Relaxed surfaces of BaSc35As25S10 (Pmm2)

Miller indices refer to the conventional cell with roughly a = 3.8 Å, b = 48.9 Å, c = 7.7 Å. A slab's termination, or an adsorbate's site, needn't be the most stable one. Unless it was free, the lattice is the bulk crystal's, which may come from another functional.

A (010) slab with BaSSc beyond the crystal's formula (25 As, 2 Ba, 11 S and 36 Sc atoms), relaxed in r2SCAN:
74
Lattice="3.8254 0 0 0 7.6539 0 0 0 64.7977" pbc="T T F"
Ba 0 0.218 7.665
S 1.913 5.534 7.996
Sc 0 3.901 8.268
S 0 0.024 10.736
Sc 1.913 5.777 10.743
Sc 1.913 1.906 10.828
As 0 3.832 10.807
As 1.913 5.744 13.441
Sc 0 7.649 13.441
As 1.913 1.92 13.467
Sc 0 3.841 13.497
Sc 1.913 5.753 16.137
As 0 0.006 16.16
Sc 1.913 1.912 16.156
S 0 3.833 16.176
Sc 0 0.006 18.862
As 1.913 1.921 18.87
Sc 0 3.835 18.866
As 1.913 5.748 18.864
S 0 0.007 21.572
Sc 1.913 1.924 21.579
As 0 3.834 21.574
Sc 1.913 5.744 21.576
Sc 0 0.007 24.281
As 1.913 1.92 24.28
Sc 0 3.834 24.288
As 1.913 5.747 24.279
As 0 0.007 26.987
Sc 1.913 1.917 26.985
S 0 3.834 26.987
Sc 1.913 5.751 26.985
Sc 0 0.007 29.691
As 1.913 1.921 29.693
Sc 0 3.834 29.687
As 1.913 5.748 29.693
S 0 0.007 32.399
Sc 1.913 1.925 32.399
As 0 3.834 32.399
Sc 1.913 5.744 32.399
Sc 0 0.007 35.107
As 1.913 1.921 35.104
Sc 0 3.834 35.111
As 1.913 5.748 35.104
As 0 0.007 37.811
Sc 1.913 1.917 37.813
S 0 3.834 37.81
Sc 1.913 5.751 37.813
Sc 0 0.007 40.516
As 1.913 1.92 40.518
Sc 0 3.834 40.51
As 1.913 5.747 40.519
S 0 0.007 43.226
Sc 1.913 1.924 43.218
As 0 3.834 43.223
Sc 1.913 5.744 43.221
Sc 0 0.006 45.936
As 1.913 1.921 45.927
Sc 0 3.835 45.932
As 1.913 5.748 45.934
As 0 0.006 48.638
Sc 1.913 1.912 48.641
S 0 3.833 48.622
Sc 1.913 5.753 48.66
As 1.913 1.92 51.331
Sc 0 3.841 51.301
As 1.913 5.744 51.357
Sc 0 7.649 51.357
Sc 1.913 1.906 53.97
As 0 3.832 53.991
S 0 0.024 54.062
Sc 1.913 5.777 54.055
Sc 0 3.901 56.529
S 1.913 5.534 56.802
Ba 0 0.218 57.132

A (010) slab with As8BaS5Sc13 beyond the crystal's formula (33 As, 2 Ba, 15 S and 48 Sc atoms), relaxed in r2SCAN:
98
Lattice="3.8254 0 0 0 7.6539 0 0 0 81.3521" pbc="T T F"
As 0 0.02 7.739
S 0 3.854 7.908
Sc 1.913 1.92 8.043
Sc 1.913 5.777 8.105
Sc 0 0.005 10.594
As 1.913 1.938 10.616
Sc 0 3.862 10.666
As 1.913 5.754 10.696
S 0 0.032 13.217
Sc 1.913 1.94 13.206
Sc 1.913 5.766 13.391
As 0 3.823 13.468
Ba 0 0.415 16.18
Sc 0 4.019 16.163
S 1.913 5.692 16.19
As 0 3.774 18.876
Sc 1.913 5.716 18.983
S 0 7.642 19.139
Sc 1.913 1.899 19.19
Sc 0 3.825 21.701
As 1.913 5.708 21.695
As 1.913 1.904 21.773
Sc 0 7.614 21.761
S 0 3.812 24.427
Sc 1.913 5.722 24.41
Sc 1.913 1.898 24.455
As 0 7.636 24.455
Sc 0 3.814 27.135
As 1.913 5.723 27.137
Sc 0 7.636 27.149
As 1.913 1.898 27.154
As 0 3.811 29.849
Sc 1.913 1.902 29.858
Sc 1.913 5.72 29.85
S 0 7.637 29.852
As 1.913 1.897 32.558
Sc 0 3.811 32.563
As 1.913 5.724 32.555
Sc 0 7.637 32.559
Sc 1.913 1.894 35.264
S 0 3.811 35.264
Sc 1.913 5.727 35.262
As 0 7.638 35.264
As 1.913 1.897 37.971
Sc 0 3.811 37.965
As 1.913 5.724 37.97
Sc 0 7.638 37.969
Sc 1.913 1.901 40.676
As 0 3.811 40.676
Sc 1.913 5.72 40.676
S 0 7.638 40.676
As 1.913 1.897 43.381
Sc 0 3.811 43.387
As 1.913 5.724 43.382
Sc 0 7.638 43.383
Sc 1.913 1.894 46.088
S 0 3.811 46.088
Sc 1.913 5.727 46.09
As 0 7.638 46.088
As 1.913 1.897 48.794
Sc 0 3.811 48.789
As 1.913 5.724 48.797
Sc 0 7.637 48.793
Sc 1.913 1.902 51.494
As 0 3.811 51.504
Sc 1.913 5.72 51.502
S 0 7.637 51.5
As 1.913 1.898 54.198
Sc 0 3.814 54.217
As 1.913 5.723 54.215
Sc 0 7.636 54.203
Sc 1.913 1.898 56.897
S 0 3.812 56.925
Sc 1.913 5.722 56.942
As 0 7.636 56.897
As 1.913 1.904 59.579
Sc 0 7.614 59.591
Sc 0 3.825 59.651
As 1.913 5.708 59.657
Sc 1.913 1.899 62.162
S 0 7.642 62.213
Sc 1.913 5.716 62.369
As 0 3.774 62.477
Ba 0 0.415 65.172
Sc 0 4.019 65.189
S 1.913 5.692 65.162
As 0 3.823 67.884
Sc 1.913 5.766 67.961
S 0 0.032 68.135
Sc 1.913 1.94 68.146
As 1.913 1.938 70.737
Sc 0 3.862 70.686
As 1.913 5.754 70.656
Sc 0 0.005 70.758
Sc 1.913 5.777 73.247
Sc 1.913 1.92 73.309
S 0 3.854 73.444
As 0 0.02 73.613

A (010) slab (50 As, 2 Ba, 20 S and 70 Sc atoms), relaxed in r2SCAN:
142
Lattice="3.8254 0 0 0 15.3078 0 0 0 64.7977" pbc="T T F"
Ba 0 8.229 7.885
S 1.913 5.732 8.038
Sc 0 4.078 8.283
As 0 11.449 10.485
S 0 15.261 10.683
Sc 1.913 1.852 10.751
As 0 3.828 10.787
Sc 1.913 5.819 10.772
S 0 7.685 10.844
Sc 1.913 9.585 10.933
Sc 1.913 13.344 10.862
As 1.913 1.897 13.413
Sc 0 15.288 13.428
Sc 0 3.818 13.477
As 1.913 5.723 13.463
Sc 0 7.631 13.481
As 1.913 9.566 13.515
Sc 0 11.471 13.461
As 1.913 13.37 13.453
Sc 1.913 1.892 16.134
Sc 1.913 5.733 16.148
As 0 15.293 16.138
S 0 3.809 16.165
As 0 7.645 16.187
Sc 1.913 9.557 16.192
S 0 11.472 16.155
Sc 1.913 13.379 16.156
Sc 0 15.295 18.845
As 1.913 1.901 18.854
Sc 0 3.813 18.862
As 1.913 5.727 18.87
Sc 0 7.642 18.88
As 1.913 9.558 18.886
Sc 0 11.475 18.856
As 1.913 13.385 18.865
Sc 1.913 1.904 21.569
As 0 3.813 21.571
Sc 1.913 5.723 21.58
S 0 7.642 21.58
Sc 1.913 9.563 21.585
As 0 11.472 21.573
Sc 1.913 13.381 21.569
S 0 15.298 21.565
As 1.913 1.902 24.275
Sc 0 3.815 24.286
As 1.913 5.729 24.281
Sc 0 7.642 24.285
As 1.913 9.557 24.284
Sc 0 11.471 24.287
As 1.913 13.385 24.277
Sc 0 15.298 24.279
Sc 1.913 1.9 26.983
S 0 3.816 26.986
Sc 1.913 5.733 26.985
As 0 7.643 26.989
Sc 1.913 9.554 26.989
S 0 11.471 26.987
Sc 1.913 13.388 26.986
As 0 15.298 26.984
As 1.913 1.903 29.692
Sc 0 3.817 29.687
As 1.913 5.73 29.694
Sc 0 7.644 29.693
As 1.913 9.557 29.695
Sc 0 11.471 29.688
As 1.913 13.384 29.693
Sc 0 15.298 29.69
Sc 1.913 1.907 32.398
As 0 3.817 32.398
Sc 1.913 5.726 32.4
S 0 7.644 32.4
Sc 1.913 9.561 32.4
As 0 11.471 32.399
Sc 1.913 13.38 32.397
S 0 15.297 32.398
As 1.913 1.903 35.103
Sc 0 3.817 35.11
As 1.913 5.73 35.105
Sc 0 7.644 35.107
As 1.913 9.557 35.106
Sc 0 11.47 35.111
As 1.913 13.384 35.104
Sc 0 15.297 35.105
Sc 1.913 1.9 37.809
S 0 3.817 37.811
Sc 1.913 5.734 37.812
As 0 7.644 37.813
Sc 1.913 9.554 37.814
S 0 11.47 37.812
Sc 1.913 13.387 37.812
As 0 15.297 37.809
As 1.913 1.904 40.514
Sc 0 3.818 40.51
As 1.913 5.731 40.521
Sc 0 7.644 40.518
As 1.913 9.556 40.523
Sc 0 11.469 40.512
As 1.913 13.383 40.517
Sc 0 15.296 40.513
Sc 1.913 1.909 43.212
As 0 3.818 43.225
Sc 1.913 5.727 43.228
S 0 7.644 43.232
Sc 1.913 9.558 43.229
As 0 11.467 43.227
Sc 1.913 13.377 43.217
S 0 15.296 43.218
As 1.913 1.904 45.912
Sc 0 3.821 45.942
As 1.913 5.731 45.932
As 1.913 9.555 45.943
Sc 0 11.467 45.936
As 1.913 13.381 45.928
Sc 0 15.295 45.918
Sc 0 7.641 45.952
Sc 1.913 1.903 48.605
S 0 3.818 48.643
Sc 1.913 5.725 48.642
S 0 11.463 48.632
Sc 1.913 13.387 48.65
As 0 15.298 48.611
As 0 7.639 48.659
Sc 1.913 9.546 48.664
As 1.913 1.912 51.283
Sc 0 3.817 51.337
As 1.913 5.717 51.344
Sc 0 11.472 51.321
As 1.913 13.376 51.335
Sc 0 15.285 51.317
Sc 0 7.634 51.369
As 1.913 9.551 51.385
Sc 1.913 1.931 53.864
Sc 1.913 5.69 53.936
S 0 0.031 53.953
Sc 1.913 9.506 54.046
As 0 11.482 54.011
Sc 1.913 13.473 54.026
S 0 7.607 54.115
As 0 3.795 54.312
Sc 0 11.732 56.515
S 1.913 13.386 56.76
Ba 0 0.575 56.913

A (010) slab with AsSSc2 beyond the crystal's formula (26 As, 1 Ba, 11 S and 37 Sc atoms), relaxed in r2SCAN:
75
Lattice="3.8254 0 0 0 7.6539 0 0 0 64.7977" pbc="T T F"
As 0 3.822 7.74
S 0 7.649 7.875
Sc 1.913 1.928 8.051
Sc 1.913 5.716 8.052
As 1.913 1.913 10.634
Sc 0 3.822 10.614
As 1.913 5.731 10.634
Sc 0 7.649 10.616
Sc 1.913 1.909 13.328
S 0 3.822 13.311
Sc 1.913 5.735 13.33
As 0 7.649 13.315
As 1.913 1.909 16.029
Sc 0 3.822 16.007
As 1.913 5.735 16.032
Sc 0 7.648 16.011
Sc 1.913 1.913 18.724
As 0 3.822 18.731
Sc 1.913 5.73 18.732
S 0 7.648 18.728
As 1.913 1.909 21.426
Sc 0 3.825 21.449
As 1.913 5.734 21.443
Sc 0 7.646 21.436
Sc 1.913 1.908 24.127
As 0 7.647 24.127
S 0 3.822 24.152
Sc 1.913 5.732 24.17
As 1.913 1.914 26.808
Sc 0 7.625 26.819
Sc 0 3.835 26.874
As 1.913 5.719 26.884
Sc 1.913 1.909 29.394
S 0 7.653 29.442
Sc 1.913 5.729 29.596
As 0 3.787 29.694
Ba 0 0.418 32.399
Sc 0 4.01 32.399
S 1.913 5.684 32.399
As 0 3.787 35.104
Sc 1.913 5.729 35.202
Sc 1.913 1.909 35.404
S 0 7.653 35.356
Sc 0 3.835 37.923
As 1.913 5.719 37.913
As 1.913 1.914 37.99
Sc 0 7.625 37.979
S 0 3.822 40.646
Sc 1.913 5.732 40.627
Sc 1.913 1.908 40.671
As 0 7.647 40.671
Sc 0 3.825 43.349
As 1.913 1.909 43.371
As 1.913 5.734 43.355
Sc 0 7.646 43.362
Sc 1.913 1.913 46.074
As 0 3.822 46.067
Sc 1.913 5.73 46.066
S 0 7.648 46.069
As 1.913 1.909 48.769
Sc 0 3.822 48.79
As 1.913 5.735 48.765
Sc 0 7.648 48.787
Sc 1.913 1.909 51.469
S 0 3.822 51.487
Sc 1.913 5.735 51.468
As 0 7.649 51.482
As 1.913 1.913 54.164
Sc 0 3.822 54.183
As 1.913 5.731 54.163
Sc 0 7.649 54.181
Sc 1.913 1.928 56.746
Sc 1.913 5.716 56.746
S 0 7.649 56.922
As 0 3.822 57.058

A (010) slab with As20BaS9Sc29 beyond the crystal's formula (45 As, 2 Ba, 19 S and 64 Sc atoms), relaxed in r2SCAN:
130
Lattice="3.8254 0 0 0 7.6539 0 0 0 102.9712" pbc="T T F"
As 0 0.01 7.733
S 0 3.837 7.87
Sc 1.913 1.904 8.045
Sc 1.913 5.77 8.048
Sc 0 0.01 10.603
As 1.913 1.919 10.629
Sc 0 3.837 10.608
As 1.913 5.754 10.632
S 0 0.009 13.306
Sc 1.913 1.924 13.32
As 0 3.837 13.316
Sc 1.913 5.749 13.328
Sc 0 0.008 16.006
As 1.913 1.924 16.02
Sc 0 3.84 16.02
As 1.913 5.75 16.037
As 0 0.008 18.713
Sc 1.913 1.922 18.715
S 0 3.837 18.741
Sc 1.913 5.748 18.758
As 1.913 1.93 21.398
Sc 0 7.64 21.413
Sc 0 3.85 21.473
As 1.913 5.734 21.472
S 0 0.014 24.034
Sc 1.913 1.923 23.989
Sc 1.913 5.744 24.188
As 0 3.803 24.281
Ba 0 0.419 26.993
Sc 0 4.016 26.982
S 1.913 5.688 26.991
As 0 3.773 29.689
Sc 1.913 5.715 29.791
S 0 7.639 29.95
Sc 1.913 1.896 29.999
Sc 0 3.823 32.511
As 1.913 5.706 32.505
As 1.913 1.902 32.583
Sc 0 7.612 32.571
S 0 3.81 35.237
Sc 1.913 5.72 35.221
Sc 1.913 1.895 35.265
As 0 7.634 35.265
Sc 0 3.812 37.945
As 1.913 5.722 37.947
As 1.913 1.897 37.964
Sc 0 7.634 37.96
Sc 1.913 1.9 40.668
As 0 3.81 40.659
Sc 1.913 5.718 40.66
S 0 7.636 40.662
As 1.913 1.896 43.368
Sc 0 3.81 43.372
As 1.913 5.723 43.365
Sc 0 7.636 43.369
Sc 1.913 1.893 46.073
S 0 3.809 46.073
Sc 1.913 5.726 46.072
As 0 7.636 46.074
As 1.913 1.896 48.78
Sc 0 3.809 48.775
As 1.913 5.723 48.78
Sc 0 7.636 48.779
Sc 1.913 1.9 51.486
As 0 3.809 51.486
Sc 1.913 5.719 51.486
S 0 7.636 51.486
As 1.913 1.896 54.191
Sc 0 3.809 54.196
As 1.913 5.723 54.191
Sc 0 7.636 54.192
Sc 1.913 1.893 56.898
S 0 3.809 56.898
Sc 1.913 5.726 56.899
As 0 7.636 56.897
As 1.913 1.896 59.603
Sc 0 3.81 59.599
As 1.913 5.723 59.606
Sc 0 7.636 59.602
Sc 1.913 1.9 62.303
As 0 3.81 62.313
Sc 1.913 5.718 62.311
S 0 7.636 62.309
As 1.913 1.897 65.007
Sc 0 3.812 65.026
As 1.913 5.722 65.024
Sc 0 7.634 65.011
Sc 1.913 1.895 67.706
S 0 3.81 67.734
As 0 7.634 67.706
Sc 1.913 5.72 67.75
As 1.913 1.902 70.388
Sc 0 7.612 70.4
Sc 0 3.823 70.46
As 1.913 5.706 70.466
Sc 1.913 1.896 72.972
S 0 7.639 73.021
Sc 1.913 5.715 73.18
As 0 3.773 73.282
Ba 0 0.419 75.978
Sc 0 4.016 75.989
S 1.913 5.688 75.98
As 0 3.803 78.691
Sc 1.913 5.744 78.783
S 0 0.014 78.937
Sc 1.913 1.923 78.982
Sc 0 3.85 81.498
As 1.913 5.734 81.499
As 1.913 1.93 81.573
Sc 0 7.64 81.558
S 0 3.837 84.231
Sc 1.913 5.748 84.213
As 0 0.008 84.259
Sc 1.913 1.922 84.256
As 1.913 5.75 86.934
Sc 0 0.008 86.965
As 1.913 1.924 86.951
Sc 0 3.84 86.951
Sc 1.913 5.749 89.643
S 0 0.009 89.665
Sc 1.913 1.924 89.651
As 0 3.837 89.655
As 1.913 1.919 92.342
As 1.913 5.754 92.339
Sc 0 0.01 92.369
Sc 0 3.837 92.363
Sc 1.913 1.904 94.926
Sc 1.913 5.77 94.923
S 0 3.837 95.101
As 0 0.01 95.239

A (010) slab with As7S3Sc10 beyond the crystal's formula (32 As, 1 Ba, 13 S and 45 Sc atoms), relaxed in r2SCAN:
91
Lattice="3.8254 0 0 0 7.6539 0 0 0 75.626" pbc="T T F"
As 0 7.648 7.735
S 0 3.821 7.872
Sc 1.913 1.888 8.048
Sc 1.913 5.754 8.048
As 1.913 1.904 10.631
Sc 0 3.821 10.611
As 1.913 5.739 10.631
Sc 0 7.648 10.607
Sc 1.913 1.907 13.326
As 0 3.821 13.314
Sc 1.913 5.735 13.327
S 0 7.648 13.308
As 1.913 1.908 16.028
Sc 0 3.821 16.014
As 1.913 5.735 16.028
Sc 0 7.648 16.01
Sc 1.913 1.904 18.73
S 0 3.822 18.729
Sc 1.913 5.739 18.731
As 0 7.648 18.726
As 1.913 1.908 21.434
Sc 0 3.822 21.436
As 1.913 5.735 21.437
Sc 0 7.648 21.438
Sc 1.913 1.912 24.137
As 0 3.822 24.145
Sc 1.913 5.731 24.144
S 0 7.648 24.14
As 1.913 1.909 26.841
Sc 0 7.647 26.84
Sc 0 3.825 26.855
As 1.913 5.735 26.857
Sc 1.913 1.908 29.538
As 0 7.647 29.539
S 0 3.823 29.566
Sc 1.913 5.733 29.582
As 1.913 1.915 32.221
Sc 0 7.625 32.235
Sc 0 3.836 32.294
As 1.913 5.72 32.297
Sc 1.913 1.909 34.809
S 0 -0.001 34.855
Sc 1.913 5.729 35.013
As 0 3.787 35.108
Ba 0 0.416 37.813
Sc 0 4.011 37.813
S 1.913 5.684 37.813
As 0 3.787 40.518
Sc 1.913 5.729 40.613
S 0 -0.001 40.771
Sc 1.913 1.909 40.817
Sc 0 3.836 43.332
As 1.913 5.72 43.329
As 1.913 1.915 43.405
Sc 0 7.625 43.392
Sc 1.913 5.733 46.045
Sc 1.913 1.908 46.088
S 0 3.823 46.06
As 0 7.647 46.087
As 1.913 1.909 48.785
Sc 0 3.825 48.771
As 1.913 5.735 48.769
Sc 0 7.647 48.786
Sc 1.913 1.912 51.489
As 0 3.822 51.481
Sc 1.913 5.731 51.482
S 0 7.648 51.486
As 1.913 1.908 54.192
Sc 0 3.822 54.19
As 1.913 5.735 54.189
Sc 0 7.648 54.188
Sc 1.913 1.904 56.896
S 0 3.822 56.897
Sc 1.913 5.739 56.895
As 0 7.648 56.9
As 1.913 1.908 59.598
Sc 0 3.821 59.612
As 1.913 5.735 59.598
Sc 0 7.648 59.616
Sc 1.913 1.907 62.3
As 0 3.821 62.312
Sc 1.913 5.735 62.3
S 0 7.648 62.318
As 1.913 1.904 64.995
Sc 0 3.821 65.015
As 1.913 5.739 64.995
Sc 0 7.648 65.019
Sc 1.913 1.888 67.578
Sc 1.913 5.754 67.578
S 0 3.821 67.755
As 0 7.648 67.891

A (010) slab with As13S5Sc18 beyond the crystal's formula (38 As, 1 Ba, 15 S and 53 Sc atoms), relaxed in r2SCAN:
107
Lattice="3.8254 0 0 0 7.6539 0 0 0 86.4539" pbc="T T F"
As 0 3.821 7.742
S 0 7.648 7.879
Sc 1.913 1.927 8.056
Sc 1.913 5.715 8.056
As 1.913 1.912 10.638
Sc 0 3.821 10.616
As 1.913 5.731 10.638
Sc 0 7.648 10.619
Sc 1.913 1.909 13.333
S 0 3.821 13.315
Sc 1.913 5.734 13.333
As 0 7.648 13.32
As 1.913 1.908 16.034
Sc 0 3.822 16.013
As 1.913 5.735 16.035
Sc 0 7.648 16.018
Sc 1.913 1.912 18.735
As 0 3.822 18.733
Sc 1.913 5.731 18.735
S 0 7.648 18.734
As 1.913 1.908 21.439
Sc 0 3.822 21.448
As 1.913 5.735 21.44
Sc 0 7.649 21.445
Sc 1.913 1.906 24.147
S 0 3.822 24.146
Sc 1.913 5.738 24.149
As 0 7.649 24.146
Sc 0 3.822 26.845
Sc 0 7.648 26.849
As 1.913 1.908 26.852
As 1.913 5.735 26.855
Sc 1.913 1.913 29.55
As 0 3.822 29.56
Sc 1.913 5.731 29.558
S 0 7.648 29.557
As 1.913 1.909 32.255
Sc 0 3.825 32.274
As 1.913 5.734 32.272
Sc 0 7.646 32.26
Sc 1.913 1.908 34.955
S 0 3.822 34.98
Sc 1.913 5.733 34.998
As 0 7.647 34.954
As 1.913 1.914 37.636
Sc 0 7.624 37.648
Sc 0 3.835 37.706
As 1.913 5.719 37.712
Sc 1.913 1.908 40.222
S 0 7.652 40.27
Sc 1.913 5.728 40.424
As 0 3.786 40.523
Ba 0 0.418 43.227
Sc 0 4.012 43.227
S 1.913 5.685 43.227
As 0 3.786 45.931
Sc 1.913 5.728 46.03
Sc 1.913 1.908 46.231
S 0 7.652 46.184
Sc 0 3.835 48.748
As 1.913 5.719 48.742
As 1.913 1.914 48.818
Sc 0 7.624 48.806
Sc 1.913 1.908 51.499
S 0 3.822 51.474
Sc 1.913 5.733 51.456
As 0 7.647 51.5
As 1.913 1.909 54.199
Sc 0 3.825 54.18
As 1.913 5.734 54.182
Sc 0 7.646 54.194
Sc 1.913 1.913 56.903
As 0 3.822 56.893
Sc 1.913 5.731 56.896
S 0 7.648 56.897
As 1.913 1.908 59.602
Sc 0 3.822 59.609
As 1.913 5.735 59.599
Sc 0 7.648 59.605
Sc 1.913 1.906 62.307
S 0 3.822 62.308
Sc 1.913 5.738 62.305
As 0 7.649 62.308
As 1.913 1.908 65.015
Sc 0 3.822 65.006
As 1.913 5.735 65.014
Sc 0 7.649 65.009
Sc 1.913 1.912 67.719
As 0 3.822 67.721
Sc 1.913 5.731 67.719
S 0 7.648 67.72
As 1.913 1.908 70.419
Sc 0 3.822 70.441
As 1.913 5.735 70.419
Sc 0 7.648 70.436
Sc 1.913 1.909 73.121
S 0 3.821 73.139
Sc 1.913 5.734 73.121
As 0 7.648 73.134
As 1.913 1.912 75.816
Sc 0 3.821 75.838
As 1.913 5.731 75.816
Sc 0 7.648 75.835
Sc 1.913 1.927 78.398
Sc 1.913 5.715 78.398
S 0 7.648 78.575
As 0 3.821 78.712

A (010) slab with As19S7Sc26 beyond the crystal's formula (44 As, 1 Ba, 17 S and 61 Sc atoms), relaxed in r2SCAN:
123
Lattice="3.8254 0 0 0 7.6539 0 0 0 97.3297" pbc="T T F"
As 0 7.647 7.759
S 0 3.82 7.895
Sc 1.913 1.887 8.072
Sc 1.913 5.753 8.072
Sc 0 3.821 10.635
Sc 0 7.648 10.632
As 1.913 1.903 10.655
As 1.913 5.739 10.655
As 0 3.821 13.338
S 0 7.648 13.332
Sc 1.913 1.907 13.351
Sc 1.913 5.735 13.351
Sc 0 3.822 16.037
Sc 0 7.648 16.033
As 1.913 1.908 16.053
As 1.913 5.735 16.053
Sc 1.913 1.904 18.754
S 0 3.822 18.753
Sc 1.913 5.739 18.754
As 0 7.649 18.751
As 1.913 1.908 21.46
Sc 0 3.822 21.462
As 1.913 5.735 21.46
Sc 0 7.649 21.465
Sc 1.913 1.911 24.168
As 0 3.822 24.167
Sc 1.913 5.732 24.168
S 0 7.649 24.166
As 1.913 1.908 26.874
Sc 0 3.822 26.875
As 1.913 5.735 26.874
Sc 0 7.649 26.87
Sc 1.913 1.905 29.579
S 0 3.822 29.58
Sc 1.913 5.739 29.58
As 0 7.649 29.579
As 1.913 1.908 32.285
Sc 0 3.822 32.284
As 1.913 5.735 32.288
Sc 0 7.648 32.286
Sc 1.913 1.912 34.987
As 0 3.822 34.995
Sc 1.913 5.731 34.995
S 0 7.648 34.991
As 1.913 1.909 37.691
Sc 0 3.824 37.708
As 1.913 5.734 37.708
Sc 0 7.646 37.694
Sc 1.913 1.907 40.389
S 0 3.822 40.417
Sc 1.913 5.732 40.433
As 0 7.646 40.39
As 1.913 1.914 43.073
Sc 0 3.834 43.143
As 1.913 5.718 43.149
Sc 0 7.624 43.085
Sc 1.913 1.907 45.66
S 0 7.652 45.707
Sc 1.913 5.727 45.863
As 0 3.786 45.96
Ba 0 0.413 48.665
Sc 0 4.008 48.665
S 1.913 5.681 48.665
As 0 3.786 51.37
Sc 1.913 5.727 51.467
S 0 7.652 51.623
Sc 1.913 1.907 51.669
Sc 0 3.834 54.187
As 1.913 5.718 54.181
Sc 0 7.624 54.244
As 1.913 1.914 54.257
Sc 1.913 1.907 56.94
S 0 3.822 56.913
Sc 1.913 5.732 56.897
As 0 7.646 56.939
As 1.913 1.909 59.639
Sc 0 3.824 59.621
As 1.913 5.734 59.622
Sc 0 7.646 59.636
Sc 1.913 1.912 62.342
As 0 3.822 62.334
Sc 1.913 5.731 62.335
S 0 7.648 62.338
As 1.913 1.908 65.045
Sc 0 3.822 65.046
As 1.913 5.735 65.042
Sc 0 7.648 65.043
S 0 3.822 67.749
Sc 1.913 5.739 67.75
Sc 1.913 1.905 67.751
As 0 7.649 67.751
As 1.913 1.908 70.456
Sc 0 3.822 70.455
As 1.913 5.735 70.456
Sc 0 7.649 70.46
Sc 1.913 1.911 73.162
As 0 3.822 73.162
Sc 1.913 5.732 73.162
S 0 7.649 73.163
As 1.913 1.908 75.87
Sc 0 3.822 75.868
As 1.913 5.735 75.87
Sc 0 7.649 75.865
Sc 1.913 1.904 78.576
S 0 3.822 78.577
Sc 1.913 5.739 78.575
As 0 7.649 78.578
As 1.913 1.908 81.277
Sc 0 3.822 81.293
As 1.913 5.735 81.277
Sc 0 7.648 81.296
Sc 1.913 1.907 83.979
As 0 3.821 83.992
Sc 1.913 5.735 83.979
S 0 7.648 83.997
As 1.913 1.903 86.674
Sc 0 3.821 86.694
As 1.913 5.739 86.675
Sc 0 7.648 86.698
Sc 1.913 1.887 89.257
Sc 1.913 5.753 89.258
S 0 3.82 89.435
As 0 7.647 89.571

A (010) slab with As25S9Sc34 beyond the crystal's formula (50 As, 1 Ba, 19 S and 69 Sc atoms), relaxed in r2SCAN:
139
Lattice="3.8254 0 0 0 7.6539 0 0 0 108.3897" pbc="T T F"
As 0 3.82 7.883
S 0 7.647 8.019
Sc 1.913 1.926 8.196
Sc 1.913 5.714 8.196
As 1.913 1.912 10.779
Sc 0 3.821 10.756
As 1.913 5.73 10.779
Sc 0 7.648 10.759
Sc 1.913 1.909 13.474
S 0 3.822 13.455
Sc 1.913 5.735 13.474
As 0 7.649 13.461
As 1.913 1.909 16.176
Sc 0 3.822 16.155
As 1.913 5.735 16.175
Sc 0 7.649 16.159
Sc 1.913 1.913 18.877
As 0 3.822 18.874
Sc 1.913 5.731 18.877
S 0 7.649 18.875
As 1.913 1.908 21.581
Sc 0 3.822 21.588
As 1.913 5.735 21.581
Sc 0 7.649 21.585
Sc 1.913 1.905 24.289
S 0 3.822 24.288
Sc 1.913 5.738 24.289
As 0 7.649 24.288
As 1.913 1.908 26.995
Sc 0 3.821 26.988
As 1.913 5.735 26.995
Sc 0 7.648 26.993
Sc 1.913 1.912 29.699
As 0 3.821 29.7
Sc 1.913 5.731 29.699
S 0 7.648 29.701
As 1.913 1.907 32.405
Sc 0 3.821 32.411
As 1.913 5.734 32.406
Sc 0 7.648 32.407
Sc 1.913 1.904 35.113
S 0 3.821 35.112
Sc 1.913 5.737 35.115
As 0 7.647 35.112
As 1.913 1.907 37.817
Sc 0 3.821 37.814
As 1.913 5.734 37.821
Sc 0 7.647 37.817
Sc 1.913 1.911 40.517
As 0 3.82 40.527
Sc 1.913 5.729 40.525
S 0 7.646 40.523
As 1.913 1.907 43.222
Sc 0 3.822 43.24
As 1.913 5.732 43.239
Sc 0 7.644 43.225
Sc 1.913 1.905 45.921
S 0 3.819 45.948
As 0 7.644 45.921
Sc 1.913 5.73 45.965
As 1.913 1.911 48.603
Sc 0 7.621 48.615
Sc 0 3.831 48.673
As 1.913 5.715 48.679
Sc 1.913 1.904 51.19
S 0 7.648 51.237
Sc 1.913 5.724 51.392
As 0 3.782 51.491
Ba 0 0.415 54.195
Sc 0 4.01 54.195
S 1.913 5.683 54.195
As 0 3.782 56.899
Sc 1.913 5.724 56.997
Sc 1.913 1.904 57.2
S 0 7.648 57.152
Sc 0 3.831 59.716
As 1.913 5.715 59.711
As 1.913 1.911 59.787
Sc 0 7.621 59.774
S 0 3.819 62.442
Sc 1.913 5.73 62.425
Sc 1.913 1.905 62.469
As 0 7.644 62.469
As 1.913 1.907 65.168
Sc 0 3.822 65.15
As 1.913 5.732 65.151
Sc 0 7.644 65.164
Sc 1.913 1.911 67.872
As 0 3.82 67.863
Sc 1.913 5.729 67.865
S 0 7.646 67.866
As 1.913 1.907 70.572
Sc 0 3.821 70.576
As 1.913 5.734 70.569
Sc 0 7.647 70.572
Sc 1.913 1.904 73.277
S 0 3.821 73.278
Sc 1.913 5.737 73.275
As 0 7.647 73.278
As 1.913 1.907 75.984
Sc 0 3.821 75.979
As 1.913 5.734 75.984
Sc 0 7.648 75.983
Sc 1.913 1.912 78.691
As 0 3.821 78.689
Sc 1.913 5.731 78.69
S 0 7.648 78.689
As 1.913 1.908 81.395
Sc 0 3.821 81.401
As 1.913 5.735 81.395
Sc 0 7.648 81.397
Sc 1.913 1.905 84.101
S 0 3.822 84.102
Sc 1.913 5.738 84.101
As 0 7.649 84.101
As 1.913 1.908 86.809
Sc 0 3.822 86.802
As 1.913 5.735 86.809
Sc 0 7.649 86.805
Sc 1.913 1.913 89.513
As 0 3.822 89.516
Sc 1.913 5.731 89.513
S 0 7.649 89.515
As 1.913 1.909 92.214
Sc 0 3.822 92.235
As 1.913 5.735 92.214
Sc 0 7.649 92.23
Sc 1.913 1.909 94.916
S 0 3.822 94.935
Sc 1.913 5.735 94.916
As 0 7.649 94.929
As 1.913 1.912 97.611
Sc 0 3.821 97.634
As 1.913 5.73 97.611
Sc 0 7.648 97.631
Sc 1.913 1.926 100.194
Sc 1.913 5.714 100.193
S 0 7.647 100.371
As 0 3.82 100.507
